Relaxed surfaces of Na14Cd3Sb4O20 (P1)

Miller indices refer to the conventional cell with roughly a = 11.4 Å, b = 8.6 Å, c = 7.2 Å, alpha = 114.8°, beta = 51.9°, gamma = 109.1°. A slab's termination, or an adsorbate's site, needn't be the most stable one. Unless it was free, the lattice is the bulk crystal's, which may come from another functional.

A (1-10) slab (6 Cd, 28 Na, 40 O and 8 Sb atoms), relaxed in r2SCAN with the first 29 atoms held:
82
Lattice="7.2149 0 0 -3.3856 11.3191 0 0 0 26.9956" pbc="T T F"
O 3.214 9.764 11.45
Sb 1.341 10.437 11.578
O 5.396 1.082 11.734
O -0.568 11.046 11.704
Na 0.465 0.581 11.907
Na -0.805 7.368 12.039
Na 3.326 1.979 12.188
Na 6.139 3.406 12.525
O 1.236 2.889 12.645
O 3.803 4.235 12.652
Sb 1.904 4.881 12.788
O 0.025 5.488 12.84
O 2.587 6.696 13.192
Na 4.748 6.159 13.437
O 1.377 10.192 13.559
Na 0.83 7.97 13.681
Na 3.557 9.361 13.72
O -1.535 8.393 13.893
Cd -0.802 10.688 13.958
O 0.577 0.458 14.267
Na 5.464 0.911 14.33
O 3.076 1.645 14.518
Sb 1.216 2.326 14.641
O -0.673 2.922 14.828
O 1.879 4.303 14.785
Na 4.18 3.67 14.961
Na -0.209 5.265 15.191
Na 2.677 6.787 15.581
O 4.963 6.178 15.727
Na 0.265 1.675 7.268
Na 3.349 3.207 7.593
O 1.142 3.688 7.632
O 5.367 2.112 7.755
Cd -0.88 4.286 7.852
Na 1.868 5.815 8.006
O 4.31 5.35 8.123
O -0.482 6.567 8.388
Sb 4.888 7.178 8.705
O 2.984 7.732 8.695
O -1.759 9.039 8.691
Na 0.56 8.651 8.773
Na 3.381 10.049 9.005
Na 2.453 0.279 9.437
O 0.099 0.956 9.508
O 1.334 10.986 9.584
Sb 5.44 1.628 9.661
O 3.544 2.287 9.838
Na 1.231 3.011 9.901
O 6.079 3.462 10.198
Cd 4.041 4.466 10.36
Na -0.206 5.501 10.434
O 4.87 6.793 10.634
O 1.951 5.181 10.814
Na -1.83 9.343 10.942
Cd 2.643 7.493 10.995
O 0.689 8.622 11.146
O 0.346 7.495 15.86
Sb -1.5 8.173 15.866
O 3.818 8.763 15.984
Na 1.422 9.56 16.153
O -0.895 10.021 16.271
Cd -2.95 11.003 16.429
Na 3.302 1.047 16.72
O 1.241 2.066 16.67
O 5.495 0.404 16.768
Cd 6.326 2.699 17.15
Na 1.977 4.235 17.255
O 4.31 3.787 17.365
Sb 4.932 5.653 17.609
O -0.488 4.982 17.891
O -1.612 7.57 17.888
O 3.143 6.146 18.12
Na 0.716 7.097 18.15
Na 3.495 8.433 18.408
O 1.444 9.448 18.635
Na -0.837 9.84 18.669
O 3.976 10.625 18.689
Sb 2.076 11.283 18.685
O 3.619 0.638 19.036
Na 1.252 1.202 19.125
O 6.214 1.696 19.253
Na 4.32 2.756 19.463

A (010) slab (6 Cd, 28 Na, 40 O and 8 Sb atoms), relaxed in r2SCAN with the first 37 atoms held:
82
Lattice="7.2149 0 0 0.2082 8.942 0 0 0 30.3057" pbc="T T F"
Na 4.086 5.151 11.9
Na 0.378 0.552 11.993
O 6.439 4.391 12.34
O 2.948 8.86 12.411
Sb 1.133 3.863 12.666
Sb 4.838 8.298 12.685
Na 5.193 2.603 12.956
O 3.006 3.286 13.037
O 6.698 7.719 13.064
Na 1.871 7.057 13.432
O 0.49 2.233 13.585
O 4.198 6.685 13.698
Cd 6.205 5.681 14.222
O 4.685 0.536 14.321
Cd 2.489 1.343 14.264
O 1.169 5.047 14.274
Na 3.348 4.555 14.962
Na 6.202 1.952 15.112
Na 6.977 8.474 15.194
O 1.939 8.437 15.715
O 5.471 3.97 15.753
Na 0.621 3.518 15.89
Cd 4.059 7.674 15.851
O 2.379 2.256 16.411
O 6.109 6.761 16.374
Na 1.256 6.4 16.701
O 7.032 1.137 16.986
Na 4.54 2.034 16.958
O 3.603 5.703 16.983
Sb 1.696 0.661 17.366
Sb 5.486 5.135 17.378
O 3.594 0.098 17.712
O 0.146 4.659 17.76
Na 2.469 3.965 18.084
Na 6.139 8.35 18.189
O 4.755 3.623 18.608
O 1.236 8.058 18.631
Na 3.512 7.757 7.487
O 5.63 7.571 8.047
Na 3.965 2.395 8.094
O 1.898 3.212 8.072
Cd 0.405 6.858 8.267
O 2.412 6.139 8.624
O 5.925 1.547 8.726
Na 0.951 1.353 8.869
Na 4.859 5.654 9.013
O 3.448 0.335 9.167
O 7.189 4.979 9.31
Sb 1.864 4.414 9.567
Sb 5.555 8.878 9.577
O 3.753 3.945 9.941
O 0.247 8.356 9.977
Na 6.105 3.211 10.214
Na 2.543 7.662 10.418
O 1.162 2.908 10.866
O 4.865 7.315 10.894
Na 3.176 1.841 10.997
Na 6.958 6.365 11.191
O 5.268 0.868 11.48
O 1.816 5.4 11.464
Na 6.85 2.628 18.775
Na 3.316 7.077 18.842
O 1.652 1.615 19.243
O 5.372 6.113 19.256
Na 0.488 5.836 19.639
Na 3.968 1.302 19.66
O 2.789 5.067 20.142
O 6.277 0.583 20.158
Sb 0.977 0.092 20.465
Sb 4.696 4.576 20.46
O 6.602 4.11 20.905
O 3.096 8.572 20.919
Na 1.709 3.268 20.955
Na 5.43 7.732 21.024
O 4.141 2.876 21.409
O 0.637 7.347 21.445
Cd 6.154 2.117 21.831
Cd 2.649 6.576 21.852
O 0.939 1.356 22.024
O 4.649 5.813 22.042
Na 3.058 1.228 22.592
Na 6.779 5.672 22.596

A (201) slab (6 Cd, 28 Na, 40 O and 8 Sb atoms), relaxed in r2SCAN with the first 33 atoms held:
82
Lattice="8.6151 0 0 2.3688 11.3776 0 0 0 25.0846" pbc="T T F"
O 6.417 3.395 10.618
O 1.105 0.999 10.718
Sb 8.165 2.287 10.744
O 2.255 6.673 10.667
Sb 9.334 7.946 10.72
Na 6.043 10.759 10.747
Na 4.525 5.079 10.866
Na 3.67 10.234 11.265
O 4.59 1.33 11.508
O 5.802 6.906 11.512
O 9.214 3.754 11.631
O 10.297 9.446 11.578
Cd 2.686 2.633 11.778
Na 7.508 5.387 11.763
Na 3.817 7.906 11.802
Na 8.765 11.16 11.877
O 8.833 7.282 12.533
O 7.678 1.629 12.552
Na 6.847 8.681 12.749
Na 5.722 2.943 12.791
Na 1.919 5.707 12.77
Na 0.933 0.465 13.125
O 3.735 4.26 13.053
O 4.946 10.067 13.057
Na 5.06 6.09 13.695
Na 3.981 0.474 13.757
Cd 8.76 3.328 13.849
Cd 9.995 8.904 13.784
O 2.22 2.11 13.974
O 3.443 7.829 13.995
O 6.853 4.586 14.051
O 8.096 10.256 14.088
Na 7.783 6.61 14.457
O 0.99 0.241 7.484
Na 7.761 1.668 7.521
Na 8.556 7.44 7.58
Na 5.182 10.251 7.708
Na 4.279 4.371 7.823
O 5.749 2.782 7.978
O 6.72 8.473 7.999
Na 8.077 10.245 8.649
Cd 2.05 1.615 8.657
O 4.15 0.508 8.842
Na 7.026 4.541 8.763
O 5.058 6.274 8.829
Cd 3.292 7.581 8.893
O 9.969 8.576 8.871
O 8.776 3.053 9.021
Na 2.273 10.715 9.175
Sb 5.148 1.987 9.647
O 3.492 3.235 9.67
O 8.061 6.564 9.709
Sb 6.262 7.676 9.714
O 6.911 0.9 9.806
Na 1.423 4.735 9.797
O 4.736 8.972 9.851
O 7.616 9.038 10.597
Sb 4.444 9.326 14.829
Na 6.989 0.684 14.899
Sb 3.212 3.58 14.932
O 1.634 4.786 14.935
O 6.132 8.161 14.89
O 2.857 10.597 14.891
O 5.046 2.497 15.064
Na 2.568 6.736 15.739
O 9.056 8.133 15.737
O 5.755 10.669 15.732
Sb 6.288 3.942 15.756
O 4.53 4.965 15.757
O 7.724 2.626 15.852
Sb 7.47 9.492 15.895
Na 1.63 0.932 15.971
O 2.747 2.773 16.633
O 3.707 8.642 16.596
Cd 10.474 9.721 16.743
O 8.646 10.86 16.755
Na 4.477 1.08 16.933
Na 9.315 3.83 16.907
O 7.087 5.157 16.992
Na 5.405 7.128 17.018
O 6.96 8.665 17.525
Na 8.25 6.963 17.604
